Relaxed structures: F-43m GaAs(111)B on P-3m1 BaMg2Sb2(0001)

4 cells of GaAs(111)B on 3 of BaMg2Sb2(0001), with [1-10] along [1-100]; the film is strained by +3.5% and +3.5% in the plane and −1.4% along its normal. The learned potential PET-MAD placed the film on the substrate, for up to three pairs of terminations. DFT then relaxed up to 6 Å on each side of the interface, with the rest of the substrate held and the rest of the film rigid, and the same atoms of each slab alone.

The interface (28 As, 9 Ba, 28 Ga, 18 Mg and 18 Sb atoms), relaxed in r2SCAN+rVV10:
101
Lattice="0 8.2721 0 -7.1638 -4.136 0 0 0 57.6" pbc="T T F"
Mg -4.78 -2.755 6.564
Mg -2.392 1.381 6.564
Mg -0.004 5.517 6.564
Sb -2.39 -1.378 7.097
Sb -4.778 2.758 7.097
Sb -0.002 2.758 7.097
Ba -7.162 -4.133 9.401
Ba -4.774 0.003 9.401
Ba -2.387 4.139 9.401
Sb -4.776 -2.757 11.584
Sb -2.388 1.379 11.584
Sb 0 5.515 11.584
Mg -2.388 -1.379 12.461
Mg -4.776 2.757 12.461
Mg 0 2.757 12.461
Mg -4.776 -2.757 14.48
Mg -2.388 1.379 14.48
Mg 0 5.515 14.48
Sb -2.388 -1.379 15.357
Sb -4.776 2.757 15.357
Sb 0 2.757 15.357
Ba -4.776 0 17.545
Ba 0 0 17.545
Ba -2.388 4.136 17.545
Sb -4.776 -2.757 19.733
Sb -2.388 1.379 19.733
Sb 0 5.515 19.733
Mg -2.388 -1.379 20.61
Mg -4.776 2.757 20.61
Mg 0 2.757 20.61
Mg -4.776 -2.757 22.628
Mg -2.388 1.379 22.628
Mg 0 5.515 22.628
Sb -2.388 -1.379 23.506
Sb -4.776 2.757 23.506
Sb 0 2.757 23.506
Ba -4.776 -0.002 25.502
Ba -0.004 0.001 25.778
Ba -2.392 4.136 25.779
Sb -4.788 -2.492 27.914
Sb -6.93 1.244 27.915
Sb -2.624 1.246 27.914
Mg -0.352 2.54 29.107
Mg -4.781 3.164 29.105
Mg -2.034 6.691 29.109
Ga -4.784 0 29.199
As -4.782 0.005 31.646
As -1.101 2.103 31.562
As -4.791 4.04 31.558
As -1.27 6.266 31.56
Ga -3.499 2.1 32.374
Ga -7.161 4.136 32.394
Ga -0.072 4.194 32.379
Ga -3.598 6.124 32.374
As -7.159 -4.125 34.842
As -3.601 -2.063 34.829
As -7.153 0.035 34.833
As -3.561 2.063 34.829
Ga -5.964 -2.054 35.593
Ga -2.382 0.014 35.593
Ga -5.964 2.082 35.593
Ga -2.382 4.15 35.593
As -5.965 -2.053 38.041
As -2.383 0.015 38.041
As -5.965 2.083 38.041
As -2.383 4.151 38.041
Ga -4.77 0.014 38.809
Ga -1.188 2.082 38.809
Ga -4.77 4.15 38.809
Ga -1.188 6.218 38.809
As -4.771 0.015 41.256
As -1.189 2.083 41.256
As -4.771 4.151 41.256
As -1.189 6.219 41.256
Ga -7.158 -4.122 42.024
Ga -3.576 -2.054 42.024
Ga -7.158 0.014 42.024
Ga -3.576 2.082 42.024
As -7.159 -4.121 44.471
As -3.577 -2.053 44.471
As -7.159 0.015 44.471
As -3.577 2.083 44.471
Ga -5.964 -2.054 45.24
Ga -2.382 0.014 45.24
Ga -5.964 2.082 45.24
Ga -2.382 4.15 45.24
As -5.969 -2.055 47.685
As -2.387 0.01 47.678
As -5.97 2.076 47.685
As -2.383 4.145 47.685
Ga -4.774 4.146 48.43
Ga -4.778 0.01 48.494
Ga -1.19 2.079 48.492
Ga -1.191 6.21 48.494
As -4.777 4.137 50.925
As -5.013 0.003 50.981
As -1.083 2.265 50.98
As -1.084 6.007 50.983
Ga -3.495 -1.901 51.053
Ga -0.189 -0.002 51.052
Ga -3.493 1.901 51.054

The strained slab of F-43m GaAs(111)B alone (28 As and 28 Ga atoms), relaxed in r2SCAN+rVV10:
56
Lattice="0 8.2721 0 -7.1638 -4.136 0 0 0 33.6" pbc="T T F"
Ga -5.989 2.046 6.471
As -1.199 2.071 7.401
As -4.848 0.118 7.68
As -4.865 3.992 7.677
As -1.065 6.206 7.681
Ga -3.595 6.193 8.099
Ga -0.095 0.145 8.496
Ga -3.419 2.063 8.495
Ga -0.087 3.995 8.501
As -3.592 -2.073 10.7
As -0.011 0.004 10.926
As -3.584 2.067 10.925
As -0.01 4.132 10.932
Ga -5.977 -2.066 11.63
Ga -2.395 0.002 11.63
Ga -5.977 2.07 11.63
Ga -2.395 4.138 11.63
As -5.978 -2.065 14.077
As -2.396 0.003 14.077
As -5.978 2.071 14.077
As -2.396 4.139 14.077
Ga -4.783 0.002 14.845
Ga -1.201 2.07 14.845
Ga -4.783 4.138 14.845
Ga -1.201 6.206 14.845
As -4.784 0.003 17.293
As -1.202 2.071 17.293
As -4.784 4.139 17.293
As -1.202 6.207 17.293
Ga -3.589 -2.066 18.061
Ga -0.007 0.002 18.061
Ga -3.589 2.07 18.061
Ga -0.007 4.138 18.061
As -3.59 -2.065 20.508
As -0.008 0.003 20.508
As -3.59 2.071 20.508
As -0.008 4.139 20.508
Ga -5.977 -2.066 21.276
Ga -2.395 0.002 21.276
Ga -5.977 2.07 21.276
Ga -2.395 4.138 21.276
As -5.982 -2.067 23.722
As -2.399 -0.003 23.715
As -5.983 2.064 23.721
As -2.396 4.133 23.722
Ga -4.791 -0.002 24.53
Ga -1.203 2.066 24.529
Ga -4.786 4.133 24.467
Ga -1.203 6.197 24.53
As -5.026 -0.009 27.018
As -1.096 2.253 27.017
As -4.789 4.125 26.962
As -1.096 5.995 27.02
Ga -3.508 -1.913 27.09
Ga -0.201 -0.014 27.089
Ga -3.505 1.889 27.091

The interface (28 As, 9 Ba, 28 Ga, 18 Mg and 18 Sb atoms), relaxed in r2SCAN+rVV10:
101
Lattice="0 8.2721 0 -7.1638 -4.136 0 0 0 61.44" pbc="T T F"
Mg -4.78 -2.755 6.892
Mg -2.392 1.381 6.892
Mg -0.004 5.517 6.892
Sb -2.39 -1.378 7.425
Sb -4.778 2.758 7.425
Sb -0.002 2.758 7.425
Ba -7.162 -4.133 9.73
Ba -4.774 0.003 9.73
Ba -2.387 4.139 9.73
Sb -4.776 -2.757 11.913
Sb -2.388 1.379 11.913
Sb 0 5.515 11.913
Mg -2.388 -1.379 12.79
Mg -4.776 2.757 12.79
Mg 0 2.757 12.79
Mg -4.776 -2.757 14.808
Mg -2.388 1.379 14.808
Mg 0 5.515 14.808
Sb -2.388 -1.379 15.686
Sb -4.776 2.757 15.686
Sb 0 2.757 15.686
Ba -4.776 0 17.874
Ba 0 0 17.874
Ba -2.388 4.136 17.874
Sb -4.776 -2.757 20.061
Sb -2.388 1.379 20.061
Sb 0 5.515 20.061
Mg -2.388 -1.379 20.939
Mg -4.776 2.757 20.939
Mg 0 2.757 20.939
Mg -4.776 -2.757 22.957
Mg -2.388 1.379 22.957
Mg 0 5.515 22.957
Sb -2.388 -1.379 23.835
Sb -4.776 2.757 23.835
Sb 0 2.757 23.835
Ba -4.724 0.018 26.052
Ba -0.048 0.033 26.064
Ba -2.397 4.077 26.055
Sb -7.162 1.371 28.071
Sb -4.772 5.508 28.211
Sb -2.388 1.371 28.558
Mg -7.117 -1.3 29.016
Mg -4.869 2.746 29.021
Mg -2.338 6.804 29.018
As -5.936 -0.77 31.434
As -5.918 3.52 31.443
As -2.47 5.514 31.44
Ga -4.77 -2.752 32.442
Ga -5.407 1.373 32.482
Ga -0.871 4.006 32.49
Ga -0.877 7.035 32.484
As -1.179 -0.664 34.848
As -4.761 1.362 34.846
As -1.218 3.451 34.85
As -4.776 -2.752 34.883
Ga -7.149 -2.735 35.614
Ga -3.572 -0.704 35.615
Ga -7.16 1.384 35.626
Ga -3.601 3.457 35.615
As -7.156 -2.744 38.079
As -3.574 -0.676 38.079
As -7.156 1.392 38.079
As -3.574 3.46 38.079
Ga -5.961 -0.677 38.848
Ga -2.379 1.391 38.848
Ga -5.961 3.459 38.848
Ga -2.379 5.527 38.848
As -5.962 -0.676 41.295
As -2.38 1.392 41.295
As -5.962 3.46 41.295
As -2.38 5.528 41.295
Ga -4.767 -2.745 42.063
Ga -1.185 -0.677 42.063
Ga -4.767 1.391 42.063
Ga -1.185 3.459 42.063
As -4.768 -2.744 44.51
As -1.186 -0.676 44.51
As -4.768 1.392 44.51
As -1.186 3.46 44.51
Ga -7.155 -2.745 45.278
Ga -3.573 -0.677 45.278
Ga -7.155 1.391 45.278
Ga -3.573 3.459 45.278
As -7.156 -2.744 47.726
As -3.574 -0.676 47.726
As -7.156 1.392 47.726
As -3.574 3.46 47.726
Ga -5.96 -0.674 48.468
Ga -2.382 1.392 48.468
Ga -5.96 3.458 48.464
Ga -2.38 5.528 48.462
As -5.911 -0.58 51.001
As -2.51 1.383 50.998
As -5.912 3.352 50.989
As -2.39 5.52 51.037
Ga -4.856 -2.751 51.302
Ga -1.156 -0.614 51.286
Ga -1.155 3.378 51.301
Ga -4.781 1.392 52.236
As -4.779 1.476 54.502

The strained slab of F-43m GaAs(111)B alone (28 As and 28 Ga atoms), relaxed in r2SCAN+rVV10:
56
Lattice="0 8.2721 0 -7.1638 -4.136 0 0 0 38.4" pbc="T T F"
As -5.962 -0.752 7.689
As -5.953 3.487 7.687
As -2.456 5.496 7.689
Ga -5.37 1.366 8.723
Ga -0.915 3.941 8.729
Ga -4.787 5.506 8.715
Ga -0.918 7.069 8.723
As -1.221 -0.664 11.103
As -4.75 1.374 11.102
As -1.223 3.408 11.108
As -4.785 -2.762 11.152
Ga -7.15 -2.762 11.874
Ga -3.601 -0.711 11.875
Ga -3.602 3.462 11.875
Ga -0.009 5.51 11.863
As -3.587 -0.69 14.332
As -0.005 1.378 14.332
As -3.587 3.446 14.332
As -0.005 5.514 14.332
Ga -5.974 -0.691 15.101
Ga -2.392 1.377 15.101
Ga -5.974 3.445 15.101
Ga -2.392 5.513 15.101
As -5.975 -0.69 17.548
As -2.393 1.378 17.548
As -5.975 3.446 17.548
As -2.393 5.514 17.548
Ga -4.78 -2.759 18.316
Ga -1.198 -0.691 18.316
Ga -4.78 1.377 18.316
Ga -1.198 3.445 18.316
As -4.781 -2.758 20.763
As -1.199 -0.69 20.763
As -4.781 1.378 20.763
As -1.199 3.446 20.763
Ga -3.586 -0.691 21.531
Ga -0.004 1.377 21.531
Ga -3.586 3.445 21.531
Ga -0.004 5.513 21.531
As -3.587 -0.69 23.979
As -0.005 1.378 23.979
As -3.587 3.446 23.979
As -0.005 5.514 23.979
Ga -5.972 -0.688 24.721
Ga -2.395 1.378 24.721
Ga -5.973 3.444 24.717
Ga -2.393 5.514 24.715
As -5.925 3.338 27.242
As -5.923 -0.594 27.254
As -2.522 1.369 27.251
As -2.403 5.506 27.29
Ga -1.169 -0.628 27.539
Ga -4.869 -2.765 27.555
Ga -1.168 3.365 27.554
Ga -4.794 1.378 28.489
As -4.792 1.462 30.756
